Relaxed point defects in CaAuAs (P63/mmc)

Each is one defect in a periodic cell, named by the atoms that it adds and removes. Nearby atoms may have rearranged, and its site needn't be the most stable one. Unless it was free, the lattice is the bulk crystal's, which may come from another functional.

One interstitial H atom (As12Au12Ca12H), relaxed in r2SCAN with the lattice free:
37
Lattice="-6.5743 -3.7957 0 6.5743 -3.7957 0 0 -0.0001 16.2505" pbc="T T T"
As -4.357 -2.545 1.599
Au -4.357 -5.054 2.019
Au 0.044 -5.085 2.019
Au -2.183 -1.29 2.019
As -2.166 -6.34 2.082
As 0.026 -2.545 2.082
Ca 2.217 -3.895 4.077
Ca -6.474 -3.767 4.077
Ca -2.24 -3.767 4.077
H -4.357 -2.545 4.192
Au -4.357 -2.545 5.949
Au -2.166 -6.34 6.037
Au 0.026 -2.545 6.037
As -0.01 -5.054 6.326
As -2.13 -1.259 6.326
As 2.217 -1.321 6.326
Ca 2.217 -3.877 8.14
Ca -6.49 -3.776 8.14
Ca -2.224 -3.776 8.14
Au 0.014 -5.068 10.105
Au -2.154 -1.273 10.105
Au 2.217 -1.293 10.105
As -2.166 -6.34 10.294
As -4.357 -2.545 10.254
As 0.026 -2.545 10.294
Ca -6.527 -3.798 12.194
Ca -2.186 -3.798 12.194
Ca 2.217 -3.834 12.194
Au -2.166 -6.34 14.172
As 0.021 -5.072 14.239
Au -4.357 -2.545 14.242
Au 0.026 -2.545 14.172
As -2.16 -1.276 14.239
As 2.217 -1.285 14.239
Ca -2.131 -3.83 16.219
Ca 2.217 -3.77 16.219
Ca -0.009 -0.034 16.219
